Relaxed structures: amorphous SiO2/HfO2 with an oxide layer of 50% Bi and 50% Ce

Each slab has the added oxide between SiO2 below and HfO2 above. Learned potentials melted, quenched and relaxed it. DFT then relaxed only its middle, for up to 12 steps.

A slab (Bi4Ce4Hf24O110Si24), relaxed in r2SCAN:
166
Lattice="10.5 0 0 0 10.5 0 0 0 29" pbc="T T F"
O 1.002 2.716 5.111
O 2.278 7.878 5.133
O 2.104 0.169 5.174
O 9.487 4.816 5.228
O 1.642 5.239 5.24
O 3.65 2.209 5.376
O 10.461 9.365 5.436
Si 2.14 1.703 5.726
Si 0.465 4.179 5.653
Si 1.547 9.244 5.715
O 4.192 6.049 5.818
Si 2.596 6.413 5.838
O 9.032 7.354 5.819
O 7.857 9.764 5.782
O 6.905 5.936 5.876
O 5.622 3.816 5.975
O 6.033 1.217 6.148
Si 8.516 5.862 6.089
Si 9.152 8.893 6.247
Si 4.952 2.414 6.324
Si 5.515 5.344 6.491
Si 6.982 0.121 6.85
O 0.287 3.91 7.243
O 1.738 9.137 7.318
O 2.01 1.713 7.362
O 2.138 6.531 7.393
O 8.753 5.523 7.653
O 6.092 9.52 7.68
O 8.085 0.843 7.834
O 4.447 2.524 7.874
O 9.304 9.105 7.883
O 5.449 5.414 8.127
O 3.814 0.083 8.242
Si 2.284 7.912 8.215
Si 9.769 4.477 8.344
Si 3.244 1.565 8.404
O 3.886 8.082 8.464
Si 4.805 9.402 8.651
Si 8.883 10.327 8.904
O 8.909 3.27 9.021
O 0.068 5.302 9.495
O 1.341 7.682 9.51
Si 5.915 5.515 9.659
O 10.071 0.443 9.843
O 2.941 1.912 9.896
O 6.81 1.64 9.996
O 6.704 4.188 10.032
O 6.803 6.838 9.964
O 7.827 9.826 10.046
Si 7.748 2.978 10.145
O 5.272 9.768 10.164
Si 0.263 6.689 10.295
O 9.344 7.441 10.54
O 4.588 5.531 10.619
Si 6.574 0.165 10.663
Si 7.854 7.199 11.188
Si 0.331 0.423 11.315
O 1.501 9.826 11.263
Si 2.628 2.161 11.437
O 1.061 1.86 11.61
O 8.424 2.951 11.601
O 2.923 3.716 11.725
O 1.038 6.468 11.691
Bi 2.738 8.26 11.799
Si 4.141 4.767 11.979
O 7.261 8.369 12.139
O 6.208 0.495 12.217
O 7.917 5.913 12.184
O 3.583 1.217 12.35
O 9.908 0.198 12.64
O 5.291 4.146 12.914
Si 4.796 0.374 13.027
O 3.438 5.886 12.953
O 4.403 9.283 13.068
Ce 8.287 4.169 13.324
O 10.339 4.704 13.66
Hf 1.429 5.845 13.652
Bi 5.956 7.75 13.731
O 1.849 7.948 13.68
Si 10.166 0.616 14.208
O 10.321 2.207 14.401
O 4.951 0.885 14.55
O 7.465 2.629 14.627
O 2.204 4.224 14.822
O 1.05 10.408 14.804
Ce 4.45 4.7 14.998
O 8.897 0.068 15.061
O 6.674 5.39 15.102
O 6.784 8.893 15.223
O 0.763 6.55 15.44
O 4.042 6.677 15.573
Hf 1.635 8.515 15.629
Hf 0.489 3.572 15.723
Ce 6.666 1.382 15.861
Bi 2.761 1.051 15.999
O 9.435 4.695 16.134
O 3.196 9.579 16.232
O 5.029 2.999 16.283
Hf 8.451 9.06 16.337
O 10.415 8.72 16.718
Hf 7.634 5.236 16.805
O 8.48 7.087 16.83
O 0.563 1.952 16.987
Hf 0.028 6.417 17.327
O 1.93 7.498 17.536
O 7.429 3.243 17.566
O 1.082 4.68 17.604
O 3.762 4.86 17.628
O 7.695 10.385 17.573
Bi 4.509 6.964 17.737
O 2.593 1.042 18.22
O 5.434 1.327 18.154
Hf 5.285 3.533 18.25
O 6.158 5.46 18.219
O 9.02 5.466 18.617
Hf 0.654 1.26 18.866
Hf 7.203 0.934 19.237
O 9.139 1.644 19.186
Hf 2.378 4.702 19.228
O 3.572 9.37 19.372
O 3.764 3.058 19.531
Hf 2.04 8.149 19.454
Hf 4.071 0.733 19.574
Ce 8.814 3.795 19.595
O 3.438 6.468 19.581
O 0.833 3.011 19.84
O 0.896 6.34 19.795
O 0.831 9.858 19.77
O 6.547 2.828 19.91
O 5.968 10.114 19.961
O 2.253 1.104 21.513
O 7.5 1.099 21.501
O 2.256 4.601 21.52
O 7.503 4.606 21.504
O 2.253 8.096 21.513
O 7.501 8.098 21.508
O 4.973 1.092 21.701
O 10.229 1.102 21.703
O 4.979 4.595 21.71
O 10.23 4.599 21.707
O 4.977 8.093 21.707
O 10.228 8.1 21.701
Hf 6.089 2.844 21.985
Hf 0.847 2.85 22.002
Hf 0.847 6.349 21.998
Hf 6.096 6.345 21.995
Hf 0.844 9.849 21.993
Hf 6.091 9.845 21.99
Hf 3.509 1.091 23.098
Hf 8.756 1.099 23.087
Hf 3.512 4.592 23.103
Hf 8.757 4.599 23.09
Hf 3.509 8.091 23.098
Hf 8.759 8.099 23.09
O 2.217 2.844 23.476
O 4.661 2.839 23.52
O 9.905 2.848 23.522
O 7.465 2.851 23.453
O 4.66 6.341 23.525
O 2.217 6.351 23.475
O 7.466 6.35 23.469
O 9.906 6.351 23.516
O 2.217 9.848 23.464
O 4.66 9.841 23.523
O 9.906 9.849 23.516
O 7.465 9.855 23.459

A slab (Bi4Ce4Hf24O110Si24), relaxed in r2SCAN:
166
Lattice="10.5 0 0 0 10.5 0 0 0 30" pbc="T T F"
O 3.56 4.599 5.412
O 1.228 3.155 5.615
O 5.62 2.829 5.739
O 6.222 5.467 5.667
O 1.014 5.761 5.765
O 0.452 0.403 6.01
O 6.392 0.08 6.123
Si 5.069 4.354 6.059
Si 2.032 4.522 6.064
O 8.871 6.285 6.08
O 6.923 8.059 6.188
O 0.21 8.219 6.27
Si 7.275 6.494 6.422
Si 0.953 1.858 6.576
Si 10.4 6.647 6.567
Si 6.131 1.59 6.691
Si 10.399 9.663 6.943
Si 7.186 9.444 7.003
O 8.786 9.761 7.113
O 2.431 1.623 7.186
O 7.603 1.926 7.25
O 10.278 2.245 7.63
O 4.848 4.446 7.666
O 2.263 4.556 7.676
O 5.017 1.381 7.844
O 8.531 4.134 8.006
O 7.056 6.276 8.013
Si 8.781 2.547 8.138
O 0.083 6.417 8.177
Si 3.51 1.493 8.378
O 0.661 9.747 8.388
O 6.623 9.384 8.538
Si 3.548 4.322 8.635
Si 7.683 5.137 8.944
O 3.064 0.186 9.187
O 3.448 2.837 9.283
O 8.918 8.335 9.438
Si 9.784 6.939 9.522
O 8.71 1.862 9.579
Si 1.536 10.385 9.602
O 6.676 4.252 9.857
O 3.355 5.305 9.898
Si 7.457 8.938 9.892
O 8.743 5.797 9.952
O 0.992 1.289 10.207
O 0.294 7.047 10.743
O 6.768 7.735 10.754
O 1.659 9.299 10.751
O 7.588 10.304 10.815
Si 8.341 1.26 11.018
Si 6.691 3.861 11.454
Si 3.366 5.662 11.492
Si 1.335 7.962 11.541
Si 0.556 1.776 11.703
O 4.881 6.117 11.72
O 7.58 2.503 11.751
O 2.612 7.06 11.784
O 9.663 0.871 11.9
O 0.035 3.316 11.899
O 5.23 3.403 11.91
Si 6.33 6.695 11.946
O 7.189 5.288 12.169
O 2.767 4.584 12.561
O 1.766 1.702 12.784
O 0.727 8.469 12.944
O 6.307 7.663 13.24
Ce 3.911 2.777 13.441
Ce 0.465 3.845 13.904
Bi 8.463 9.32 13.977
O 4.411 0.936 14.146
O 10.483 6.345 14.293
Si 0.675 7.835 14.443
O 10.258 1.863 14.561
Si 6.05 7.591 14.873
O 7.687 0.38 15.067
O 5.335 3.402 15.153
O 5.451 6.125 15.192
O 2.069 7.889 15.209
O 10.146 8.875 15.195
Bi 1.526 0.667 15.315
O 9.296 4.051 15.331
O 7.604 7.849 15.337
O 2.136 2.914 15.391
O 5.177 8.819 15.404
Ce 5.455 0.428 15.982
Si 5.44 4.736 16.081
Bi 9.193 6.053 16.103
Ce 8.851 2.013 16.314
O 3.33 0.97 16.806
O 3.971 4.757 16.844
O 0.663 5.841 16.905
O 0.169 0.858 16.952
Bi 2.671 6.783 16.982
O 6.718 4.812 17.069
O 7 1.488 17.235
Hf 2.916 3.073 17.362
O 5.422 10.282 18.233
O 4.518 2.501 18.513
O 1.835 4.303 18.585
O 9.04 4.442 18.627
O 5.645 6.893 18.642
O 8.996 1.759 18.748
O 8.922 6.937 18.681
O 1.927 9.796 18.734
O 8.938 9.75 18.743
O 1.905 1.833 18.809
O 1.657 7.135 18.821
Hf 7.236 5.706 18.905
Hf 3.592 0.45 18.954
Hf 7.268 0.361 19.045
Hf 0.186 0.368 19.072
Hf 0.215 5.616 19.093
O 6.929 4.097 20.1
Hf 8.873 3.079 20.24
O 3.864 9.362 20.213
Hf 5.348 7.948 20.296
Hf 2.031 8.333 20.343
Hf 8.915 8.257 20.271
O 7.014 9.266 20.296
Hf 1.889 3.134 20.391
Hf 5.147 3.091 20.375
O 0.17 9.36 20.512
O 7.085 1.597 20.633
O 0.138 4.163 20.572
O 0.113 1.616 20.736
O 3.6 4.161 20.651
O 3.667 1.521 20.753
O 0.045 6.819 20.764
O 7.205 6.755 20.754
O 3.61 6.961 20.826
O 1.864 2.723 22.42
O 5.367 2.727 22.417
O 8.858 2.73 22.422
O 1.88 7.972 22.413
O 5.373 7.976 22.413
O 8.866 7.977 22.42
O 1.869 0.197 22.609
O 5.373 0.2 22.608
O 8.871 0.199 22.612
O 1.872 5.445 22.613
O 5.372 5.448 22.616
O 8.872 5.451 22.623
Hf 0.12 1.313 22.903
Hf 3.62 1.314 22.898
Hf 7.12 1.319 22.901
Hf 0.125 6.561 22.903
Hf 3.624 6.563 22.9
Hf 7.121 6.567 22.905
Hf 1.87 3.977 24.006
Hf 5.369 3.977 24.006
Hf 8.868 3.978 24.01
Hf 1.875 9.225 23.998
Hf 5.373 9.229 23.998
Hf 8.872 9.23 24.003
O 0.114 2.681 24.376
O 3.619 2.683 24.373
O 7.113 2.685 24.378
O 0.124 5.123 24.435
O 3.618 5.127 24.431
O 7.119 5.128 24.435
O 0.129 7.931 24.37
O 3.628 7.934 24.371
O 7.118 7.936 24.378
O 0.122 10.372 24.429
O 3.621 10.376 24.423
O 7.124 10.379 24.426

A slab (Bi4Ce4Hf24O110Si24), relaxed in r2SCAN:
166
Lattice="10.5 0 0 0 10.5 0 0 0 30" pbc="T T F"
O 8.038 7.598 5.467
O 9.515 9.741 5.49
O 1.297 8.131 5.553
O 1.598 0.231 5.717
O 1.614 5.299 5.67
O 8.597 4.931 5.853
O 6.602 9.758 5.946
O 2.584 2.646 5.966
Si 0.568 9.525 6.05
Si 8.099 9.102 6.097
O 4.185 0.449 6.428
Si 8.619 6.443 6.431
Si 1.216 6.733 6.393
Si 2.69 1.112 6.549
O 0.085 3.268 6.465
Si 1.607 3.85 6.474
O 10.165 6.702 6.833
Si 9.147 3.828 6.928
O 7.977 2.748 7.094
Si 5.559 10.349 7.086
O 2.138 6.81 7.728
O 8.351 9.051 7.709
O 0.426 9.484 7.676
O 6.371 1.012 7.833
O 7.773 6.522 7.804
O 2.039 4.202 7.993
O 2.243 1.185 8.119
O 9.152 0.88 8.294
Si 7.746 1.691 8.29
O 5.19 9.317 8.317
O 9.245 4.48 8.436
Si 9.56 9.828 8.464
Si 2.451 5.575 8.741
Si 8.066 5.465 8.984
O 4.051 5.562 8.986
O 6.657 4.666 9.063
Si 2.463 0.553 9.637
O 7.665 2.413 9.71
Si 5.18 4.677 9.78
O 1.278 5.67 9.845
O 2.243 9.443 9.823
O 4.616 3.147 9.91
Si 5.344 9.579 9.932
O 4.268 0.564 10.141
O 8.95 6.237 10.124
O 9.401 9.594 10.056
O 6.84 10.152 10.255
Si 0.015 6.285 10.649
O 1.725 1.401 10.728
O 4.997 8.44 10.949
O 0.378 7.831 10.977
Si 4.642 2.006 11.059
Si 8.233 10.013 11.102
O 5.362 5.298 11.241
Si 1.831 8.559 11.155
Si 7.665 2.304 11.3
O 2.742 7.24 11.443
O 8.551 1.007 11.725
O 6.134 1.952 11.713
O 8.091 3.728 11.95
O 10.475 5.38 11.968
O 8.12 8.97 12.311
O 3.748 2.104 12.364
O 1.876 9.535 12.444
Ce 4.404 6.717 12.501
O 7.714 6.422 12.708
Ce 1.689 1.417 13.071
Si 7.968 4.866 13.128
Si 0.395 4.958 13.45
Si 7.628 7.898 13.414
O 1.032 3.485 13.555
O 6.024 8.15 13.736
O 4.078 4.695 13.886
O 9.335 4.807 14.065
O 0.466 0.299 14.231
O 6.84 4.473 14.17
O 1.297 6.002 14.248
O 3.543 8.043 14.201
Bi 5.336 2.907 14.377
Bi 1.22 8.652 14.492
O 8.493 8.043 14.751
Si 4.904 8.569 14.948
O 3.042 1.9 15.096
O 4.875 10.134 15.272
Bi 2.635 4.357 15.421
O 7.564 2.32 15.626
O 2.098 9.638 16.139
O 4.801 3.84 16.213
O 5.303 7.68 16.197
Ce 8.556 4.099 16.303
O 7.444 5.87 16.368
Hf 3.521 0.537 16.504
Bi 8.752 0.786 16.479
Hf 8.789 7.436 16.669
O 10.145 5.942 16.839
O 10.21 8.825 16.851
O 2.908 5.926 17.022
O 10.033 2.444 17.06
Ce 5.227 5.811 17.249
O 4.785 1.064 17.964
O 2.119 0.962 18.142
Hf 1.202 9.501 18.09
O 7.626 7.865 18.217
O 7.565 1.046 18.256
O 7.478 3.907 18.259
Hf 1.156 5.755 18.265
O 3.31 9.296 18.321
O 1.968 3.848 18.4
Hf 0.708 2.29 18.829
Hf 5.97 2.487 18.776
O 1.365 7.645 18.841
O 10.223 0.233 18.912
O 4.893 4.253 18.87
O 4.93 6.98 19.139
O 10.133 4.947 19.282
Hf 3.677 0.345 19.871
Hf 6.615 7.839 19.888
Hf 3.246 7.868 19.879
Hf 8.567 0.726 19.989
Hf 3.303 3.902 20.015
Hf 8.486 4.255 20.01
O 9.674 2.485 20.084
O 4.564 2.196 20.221
O 2.462 5.826 20.224
O 4.842 9.276 20.339
O 7.221 2.427 20.443
O 7.311 5.96 20.448
O 1.993 2.362 20.471
O 2.084 9.584 20.451
O 7.506 9.555 20.478
O 3.311 0.689 22.105
O 8.561 0.689 22.109
O 3.308 4.189 22.107
O 8.56 4.189 22.111
O 3.311 7.689 22.104
O 8.562 7.688 22.109
O 0.782 0.689 22.297
O 6.033 0.689 22.302
O 0.781 4.19 22.302
O 6.031 4.187 22.301
O 0.782 7.69 22.301
O 6.035 7.688 22.3
Hf 1.897 2.44 22.588
Hf 7.148 2.439 22.594
Hf 1.896 5.941 22.588
Hf 7.147 5.937 22.592
Hf 1.898 9.439 22.586
Hf 7.149 9.439 22.591
Hf 4.561 0.687 23.691
Hf 9.814 0.688 23.692
Hf 4.56 4.187 23.692
Hf 9.811 4.188 23.695
Hf 4.561 7.688 23.688
Hf 9.812 7.689 23.694
O 0.459 2.437 24.115
O 3.265 2.441 24.063
O 5.708 2.438 24.118
O 8.517 2.441 24.069
O 0.458 5.939 24.116
O 3.264 5.943 24.062
O 5.706 5.937 24.114
O 8.515 5.94 24.067
O 0.459 9.439 24.114
O 3.266 9.442 24.061
O 5.708 9.437 24.114
O 8.517 9.441 24.066

A slab (Bi4Ce4Hf24O110Si24), relaxed in r2SCAN:
166
Lattice="10.5 0 0 0 10.5 0 0 0 30" pbc="T T F"
O 3.55 8.438 5.411
O 6.117 7.909 5.473
O 8.722 7.001 5.644
O 0.806 8.001 5.606
O 2.307 5.9 5.852
Si 2.321 7.546 6.033
O 5.354 0.035 6.07
O 6.654 5.325 6.114
Si 4.986 8.916 6.098
Si 7.18 6.887 6.203
O 6.625 2.439 6.475
Si 10.06 7.42 6.51
O 7.717 10.283 6.939
Si 6.469 0.862 6.995
O 0.992 3.598 7.046
Si 6.401 3.985 7.056
Si 1.484 5.181 7.101
O 0.138 6.085 7.271
O 4.889 4.062 7.626
O 2.421 7.739 7.648
O 9.618 8.591 7.562
O 7.299 7.582 7.689
O 4.834 8.659 7.704
Si 8.091 9.01 7.926
O 7.447 4.266 8.255
O 2.571 5.163 8.327
Si 1.266 2.675 8.381
O 0.709 1.144 8.494
Si 3.432 8.661 8.498
O 2.777 10.134 8.491
O 6.251 1.048 8.62
O 2.889 2.609 8.572
Si 3.678 4.028 8.692
O 7.949 9.568 9.396
Si 1.633 0.183 9.465
Si 6.698 0.003 9.838
O 0.761 3.446 9.787
Si 7.326 4.735 9.788
O 8.672 5.593 9.922
O 3.429 8.131 10.017
O 6.161 5.837 10.055
O 0.707 9.525 10.056
O 4.017 4.555 10.205
O 5.555 9.416 10.166
O 2.458 0.928 10.662
O 6.977 3.466 10.805
O 0.031 7.151 10.957
Si 4.942 5.586 11.086
Si 4.522 8.616 11.125
O 7.282 0.585 11.233
Si 9.392 6.052 11.286
Si 0.636 3.665 11.393
Si 0.225 8.713 11.365
O 4.787 1.973 11.603
Si 3.554 0.907 11.848
O 9.882 4.593 11.801
O 4.765 7.101 11.785
O 9.343 9.398 11.865
O 0.433 2.22 12.142
Si 5.933 3.104 12.054
O 4.042 9.845 12.101
O 1.81 4.434 12.267
O 8.37 6.728 12.31
Si 7.938 10.012 12.32
O 5.331 4.635 12.361
O 1.291 8.842 12.564
O 6.821 8.886 12.704
O 2.775 1.383 13.19
Si 1.223 1.798 13.508
O 6.52 2.578 13.456
O 8.107 0.321 13.712
Si 1.599 4.684 13.901
Ce 7.1 6.845 13.952
O 0.425 0.692 14.332
O 7.963 5.078 14.312
O 1.316 3.13 14.463
O 2.988 5.237 14.507
O 0.343 5.544 14.455
Bi 5.99 10.38 14.529
Bi 0.761 9.115 14.558
Bi 8.255 2.378 14.68
O 2.706 9.444 15.035
O 6.679 8.634 15.454
Hf 9.377 5.313 15.922
O 7.181 1.112 16.001
O 8.401 6.97 16.124
Bi 3.413 2.289 16.228
O 4.744 0.378 16.395
Ce 3.351 6 16.512
O 4.527 7.787 16.533
O 8.066 3.865 16.581
Hf 3.375 9.417 16.9
O 5.588 5.569 17.023
O 2.689 4.04 17.221
O 1.922 7.808 17.152
O 2.166 0.757 17.265
O 0.252 5.026 17.326
O 5.227 2.674 17.429
Ce 6.644 7.661 17.546
Hf 6.283 0.837 17.887
Hf 6.618 4.132 18.004
O 5.329 9.463 18.252
O 7.795 9.728 18.483
O 7.731 5.801 18.674
O 7.478 2.334 18.761
O 2.851 5.993 18.831
Hf 1.319 4.449 18.875
O 2.834 9.452 18.941
Hf 1.505 0.59 19.208
O 2.169 2.533 19.2
Hf 1.612 7.724 19.152
O 0.296 9.21 19.429
O 5.105 1.095 19.692
O 10.127 1.053 19.741
O 0.349 6.299 19.738
O 10.092 3.898 19.797
O 5.106 4.187 19.791
O 5.374 7.376 19.853
Hf 8.921 9.633 20.11
Hf 8.767 2.455 20.303
Hf 3.856 2.585 20.335
Hf 8.961 5.813 20.268
Ce 4.609 9.43 20.299
Hf 4.143 5.893 20.396
O 8.293 7.751 20.715
O 2.837 7.654 20.838
O 2.734 0.72 20.854
O 7.842 0.658 20.909
O 7.832 4.224 20.908
O 2.707 4.327 20.868
O 3.908 2.475 22.482
O 9.158 2.473 22.48
O 3.909 5.964 22.48
O 9.158 5.969 22.48
O 3.912 9.465 22.476
O 9.164 9.467 22.48
O 1.379 2.468 22.671
O 6.629 2.469 22.674
O 1.38 5.967 22.671
O 6.63 5.967 22.676
O 1.384 9.468 22.678
O 6.635 9.466 22.668
Hf 2.495 0.719 22.961
Hf 7.747 0.719 22.956
Hf 2.499 4.218 22.962
Hf 7.748 4.218 22.962
Hf 2.499 7.716 22.958
Hf 7.75 7.717 22.962
Hf 5.161 2.468 24.067
Hf 10.41 2.468 24.065
Hf 5.161 5.966 24.068
Hf 10.412 5.967 24.065
Hf 5.164 9.465 24.06
Hf 10.411 9.467 24.067
O 3.864 0.72 24.431
O 9.112 0.721 24.433
O 3.865 4.225 24.441
O 9.116 4.225 24.438
O 3.868 7.718 24.43
O 9.118 7.72 24.437
O 1.055 0.719 24.49
O 6.306 0.715 24.481
O 1.059 4.215 24.488
O 6.309 4.214 24.492
O 1.06 7.715 24.488
O 6.31 7.719 24.488

A slab (Bi4Ce4Hf24O110Si24), relaxed in r2SCAN:
166
Lattice="10.5 0 0 0 10.5 0 0 0 30" pbc="T T F"
O 10.174 3.996 5.466
O 0.719 6.55 5.534
O 10.313 9.225 5.627
O 7.575 3.194 5.768
O 2.319 4.42 5.845
O 6.128 1.006 5.944
O 9.475 1.37 5.857
O 4.923 3.544 6.119
Si 0.816 5 6.098
Si 9.132 2.937 6.175
Si 0.765 8.012 6.238
O 2.261 8.677 6.298
Si 6.217 2.586 6.445
O 4.152 6.164 6.387
Si 10.264 0.127 6.511
O 5.412 8.695 6.521
Si 3.755 4.588 6.617
O 3.888 0.28 6.697
O 1.303 0.606 6.727
Si 5.433 10.312 6.838
Si 2.505 10.096 7.1
Si 4.936 7.294 7.263
O 0.504 5.069 7.696
O 6.242 6.45 7.71
O 9.269 3.171 7.779
O 0.287 7.834 7.782
O 9.679 10.195 7.974
O 6.409 2.52 8.07
O 8.171 8.088 8.132
O 3.454 4.271 8.181
O 6.099 10.469 8.321
Si 9.619 8.668 8.532
Si 9.75 4.507 8.564
O 4.032 7.667 8.567
O 8.523 5.543 8.69
Si 7.463 6.754 8.703
O 2.544 9.824 8.692
Si 6.594 1.3 9.132
Si 3.189 8.637 9.577
Si 3.136 4.13 9.738
O 8.04 0.85 9.808
O 2.193 2.835 10.037
O 10.194 3.89 9.988
O 0.16 1.256 10.094
O 9.707 9.12 10.085
O 6.97 6.975 10.236
O 2.298 5.376 10.28
Si 9.445 0.225 10.443
O 5.775 1.792 10.442
O 2.01 7.908 10.414
O 4.558 4.106 10.454
Si 0.681 2.696 10.607
O 4.184 9.344 10.624
O 10.421 6.312 11.137
Si 1.503 6.492 11.107
Si 5.697 3.251 11.217
O 7.138 3.967 11.214
Si 6.511 7.13 11.783
O 9.409 0.18 12.053
O 6.195 8.72 12.145
Si 4.711 9.447 12.145
O 0.481 3.06 12.161
Ce 9.014 4.788 12.162
O 5.247 6.276 12.255
O 4.929 0.425 12.682
O 5.078 3.07 12.722
O 2.088 6.529 12.652
O 7.735 6.835 12.831
Bi 7.576 0.644 12.946
O 3.758 8.677 13.179
Bi 1.756 8.457 13.409
O 8.391 2.711 13.477
Ce 4.367 5.037 13.849
O 2.498 2.175 13.878
O 9.997 4.861 13.861
Hf 4.347 1.656 14.225
Hf 0.92 3.356 14.195
O 6.641 4.611 14.411
O 7.918 9.546 14.534
Si 7.399 3.219 14.7
Hf 7.31 7.692 14.712
O 6.508 1.785 14.81
O 2.027 4.837 14.946
O 4.14 6.315 15.409
O 2.246 8.185 15.431
O 4.395 0.134 15.48
O 4.431 3.359 15.489
O 0.189 2.411 15.754
O 8.479 6.768 15.933
O 5.907 8.418 15.897
O 8.225 3.319 16.1
Hf 2.335 6.18 16.409
Ce 6.749 0.084 16.538
O 8.853 0.758 16.646
Hf 3.957 8.956 16.579
Si 9.363 2.308 16.675
Bi 0.363 9.499 16.849
O 0.38 7.177 16.935
Si 9.27 6.991 17.334
Hf 4.704 3.656 17.42
O 6.023 1.921 17.46
O 2.318 9.898 17.565
O 3.004 4.8 17.738
O 3.467 7.349 17.787
O 8.696 8.429 17.887
O 4.941 9.974 17.998
O 9.666 2.667 18.211
O 9.225 5.85 18.476
O 3.811 2.324 18.561
O 5.627 5.109 18.588
O 0.102 9.659 18.955
O 7.175 10.401 19.119
Hf 5.474 0.993 19.242
Hf 3.441 6.23 19.529
O 1.527 6.697 19.654
Hf 8.772 9.438 19.81
Bi 2.173 9.777 19.806
O 1.34 1.334 19.94
O 6.44 2.721 19.924
Hf 10.107 2.456 20.064
O 1.09 3.958 20.132
Hf 10.349 5.88 20.14
Hf 2.746 2.757 20.203
Ce 6.661 4.598 20.346
O 3.951 0.874 20.627
O 3.999 4.383 20.619
O 4.115 7.618 20.638
O 9.322 7.617 20.648
O 9.278 0.727 20.676
O 9.076 4.221 20.665
O 2.6 2.486 22.302
O 7.851 2.488 22.306
O 2.592 5.972 22.305
O 7.842 5.972 22.306
O 2.599 9.476 22.303
O 7.851 9.476 22.304
O 5.125 2.481 22.499
O 10.374 2.478 22.496
O 5.118 5.98 22.505
O 10.368 5.975 22.501
O 5.121 9.477 22.5
O 10.375 9.473 22.493
Hf 4.01 0.731 22.788
Hf 9.261 0.725 22.786
Hf 4.004 4.229 22.791
Hf 9.251 4.225 22.792
Hf 4.004 7.728 22.792
Hf 9.256 7.724 22.789
Hf 1.342 2.477 23.884
Hf 6.593 2.481 23.889
Hf 1.337 5.973 23.888
Hf 6.588 5.978 23.892
Hf 1.341 9.473 23.884
Hf 6.591 9.478 23.886
O 0.194 0.723 24.311
O 2.632 0.729 24.253
O 5.444 0.729 24.314
O 7.884 0.73 24.253
O 0.187 4.224 24.318
O 2.628 4.227 24.262
O 5.437 4.229 24.32
O 7.878 4.229 24.267
O 0.19 7.726 24.317
O 2.629 7.726 24.259
O 5.44 7.732 24.322
O 7.881 7.726 24.257
